Relaxed structures: Fm-3m GeTe(110) on I-42d CuGaS2(110)

3 cells of GeTe(110) on 2 of CuGaS2(110), with [1-1-2] along [1-10]; the film is strained by +3.0% and +1.6% in the plane and −1.1% along its normal. The learned potential PET-MAD placed the film on the substrate, for up to three pairs of terminations. DFT then relaxed up to 6 Å on each side of the interface, with the rest of the substrate held and the rest of the film rigid, and the same atoms of each slab alone.

The interface (24 Cu, 24 Ga, 33 Ge, 48 S and 33 Te atoms), relaxed in r2SCAN+rVV10:
162
Lattice="4.3727 6.0972 0 -8.5019 6.0972 0 0 0 57.6" pbc="T T F"
S -3.189 2.337 6.562
S -5.254 8.434 6.562
S -7.486 5.406 6.886
S -1.048 5.406 6.886
Cu -1.369 3.237 7.415
Ga -5.573 6.471 7.407
Ga 0.864 6.471 7.407
Cu -3.434 9.334 7.415
Cu -6.149 8.968 8.583
Cu 0.289 8.968 8.583
S 0.088 2.283 8.794
S -4.242 5.25 8.761
S 2.195 5.25 8.761
Ga -2.126 6.092 8.759
Ga 4.312 6.092 8.759
S -1.976 8.38 8.794
S -3.174 2.287 10.628
Ga -1.013 3.061 10.638
S -7.455 5.346 10.645
S -1.018 5.346 10.645
Cu -5.294 6.093 10.623
Cu 1.143 6.093 10.623
S -5.239 8.384 10.628
Ga -3.078 9.158 10.638
Cu 0 0 12.514
S 0.029 2.285 12.516
Ga -4.251 3.049 12.514
Ga 2.186 3.049 12.514
S -4.22 5.337 12.512
S 2.218 5.337 12.512
Cu -2.065 6.097 12.514
S -2.035 8.382 12.516
S -3.187 2.288 14.392
Cu -1.032 3.049 14.39
S -1.003 5.334 14.388
Ga -5.283 6.097 14.39
Ga 1.154 6.097 14.39
S -5.252 8.385 14.392
Cu -3.097 9.146 14.39
S -3.067 11.431 14.388
Ga 0 0 16.266
S 0.031 2.288 16.264
Cu -4.251 3.049 16.266
Cu 2.186 3.049 16.266
S -4.221 5.334 16.267
S 2.216 5.334 16.267
Ga -2.065 6.097 16.266
S -2.033 8.385 16.264
Ga -1.032 3.049 18.141
S -7.438 5.337 18.143
S -1.001 5.337 18.143
Cu -5.283 6.097 18.141
Cu 1.154 6.097 18.141
S -5.254 8.382 18.14
S 1.183 8.382 18.14
Ga -3.097 9.146 18.141
Cu 0 0 20.017
S 0.029 2.285 20.019
Ga -4.251 3.049 20.017
Ga 2.186 3.049 20.017
S -4.22 5.337 20.015
S 2.218 5.337 20.015
Cu -2.065 6.097 20.017
S -2.035 8.382 20.019
S -3.187 2.288 21.895
Cu -1.032 3.049 21.893
S -1.003 5.334 21.891
Ga -5.283 6.097 21.893
Ga 1.154 6.097 21.893
S -5.252 8.385 21.895
Cu -3.097 9.146 21.893
S -3.067 11.431 21.891
S 0.053 2.301 23.741
S -2.01 8.371 23.701
Ga 0.006 0.017 23.761
Cu -4.25 3.072 23.762
S 2.217 5.337 23.784
S -4.227 5.351 23.797
Ga -2.057 6.088 23.786
Cu -6.287 9.143 23.802
S -3.175 2.325 25.623
Ga -1.006 3.04 25.631
S -7.408 5.317 25.623
Cu 1.121 6.143 25.632
Ga -3.06 9.116 25.578
S -1.022 5.337 25.704
Cu -5.246 6.084 25.741
S -5.225 8.372 25.681
Cu 4.027 6.209 27.076
S -1.982 8.368 27.399
S 0.025 2.273 27.487
Ga 2.158 3.067 27.528
Cu -2.239 6.12 27.531
Ga -4.192 3.046 27.556
S 2.064 5.34 27.561
S -4.322 5.339 27.691
Te -2.573 2.417 29.633
Ge -5.837 5.68 29.663
Ge 2.36 5.832 29.929
Ge -1.777 5.968 30.009
Te -5.717 8.465 29.999
Te -1.849 8.653 30.513
Te -3.929 5.481 31.722
Te 0.242 5.414 31.905
Ge 0.449 2.598 31.994
Ge 0.382 8.764 31.997
Te -3.849 11.605 32.162
Ge -3.809 8.824 32.323
Ge -6.296 5.748 34.212
Ge 2.638 5.777 34.167
Te -6.285 8.53 34.183
Te -1.776 2.42 34.255
Ge -1.776 5.71 34.388
Te -1.823 8.49 34.381
Ge 0.267 2.439 36.309
Te -3.984 5.488 36.309
Te 0.308 5.488 36.309
Ge -3.943 8.536 36.309
Ge 0.348 8.536 36.309
Te -3.902 11.585 36.309
Te -1.879 2.439 38.387
Ge -6.13 5.488 38.387
Ge -1.838 5.488 38.387
Ge 2.454 5.488 38.387
Te -6.089 8.536 38.387
Te -1.797 8.536 38.387
Ge 0.267 2.439 40.465
Te -3.984 5.488 40.465
Te 0.308 5.488 40.465
Ge -3.943 8.536 40.465
Ge 0.348 8.536 40.465
Te -3.902 11.585 40.465
Te -1.879 2.439 42.543
Ge -6.13 5.488 42.543
Ge -1.838 5.488 42.543
Ge 2.454 5.488 42.543
Te -6.089 8.536 42.543
Te -1.797 8.536 42.543
Ge 0.267 2.439 44.621
Te -3.984 5.488 44.621
Te 0.308 5.488 44.621
Ge -3.943 8.536 44.621
Ge 0.348 8.536 44.621
Te -3.902 11.585 44.621
Te -1.87 2.508 46.624
Ge -6.137 5.234 46.555
Ge -1.845 5.234 46.555
Ge 2.446 5.234 46.555
Te -6.08 8.605 46.624
Te -1.788 8.605 46.624
Te -3.984 5.383 48.954
Te 0.308 5.383 48.954
Te -3.903 11.48 48.954
Ge 0.273 2.507 49.135
Ge -3.937 8.604 49.135
Ge 0.354 8.604 49.135
Ge -6.126 5.636 50.751
Ge -1.835 5.636 50.751
Ge 2.457 5.636 50.751
Te -1.878 2.28 50.979
Te -6.088 8.377 50.979
Te -1.797 8.377 50.979

The strained slab of Fm-3m GeTe(110) alone (33 Ge and 33 Te atoms), relaxed in r2SCAN+rVV10:
66
Lattice="4.3727 6.0972 0 -8.5019 6.0972 0 0 0 34.56" pbc="T T F"
Te -1.878 2.426 6.849
Te -6.088 8.524 6.848
Te -1.797 8.524 6.849
Ge -6.114 5.832 7.057
Ge -1.822 5.832 7.058
Ge 2.469 5.831 7.058
Ge 0.267 2.633 8.685
Ge -3.943 8.73 8.685
Ge 0.348 8.729 8.686
Te -3.974 5.505 8.866
Te 0.318 5.505 8.867
Te -3.892 11.603 8.866
Te -1.87 2.457 11.092
Te -6.081 8.555 11.092
Te -1.789 8.556 11.092
Ge -6.098 5.846 11.178
Ge -1.806 5.846 11.178
Ge 2.485 5.845 11.178
Ge 0.279 2.513 13.118
Te -3.972 5.561 13.118
Te 0.32 5.561 13.118
Ge -3.931 8.61 13.118
Ge 0.36 8.61 13.118
Te -3.89 11.659 13.118
Te -1.866 2.513 15.197
Ge -6.117 5.561 15.197
Ge -1.826 5.561 15.197
Ge 2.466 5.561 15.197
Te -6.077 8.61 15.197
Te -1.785 8.61 15.197
Ge 0.279 2.513 17.275
Te -3.972 5.561 17.275
Te 0.32 5.561 17.275
Ge -3.931 8.61 17.275
Ge 0.36 8.61 17.275
Te -3.89 11.659 17.275
Te -1.866 2.513 19.353
Ge -6.117 5.561 19.353
Ge -1.826 5.561 19.353
Ge 2.466 5.561 19.353
Te -6.077 8.61 19.353
Te -1.785 8.61 19.353
Ge 0.279 2.513 21.431
Te -3.972 5.561 21.431
Te 0.32 5.561 21.431
Ge -3.931 8.61 21.431
Ge 0.36 8.61 21.431
Te -3.89 11.659 21.431
Te -1.857 2.582 23.434
Ge -6.125 5.308 23.364
Ge -1.833 5.308 23.364
Ge 2.458 5.308 23.364
Te -6.068 8.679 23.434
Te -1.776 8.679 23.434
Te -3.972 5.457 25.763
Te 0.32 5.457 25.763
Te -3.89 11.554 25.763
Ge 0.285 2.581 25.945
Ge -3.925 8.678 25.945
Ge 0.366 8.678 25.945
Ge -6.114 5.71 27.561
Ge -1.822 5.71 27.561
Ge 2.469 5.71 27.561
Te -1.866 2.354 27.789
Te -6.076 8.451 27.789
Te -1.785 8.451 27.789
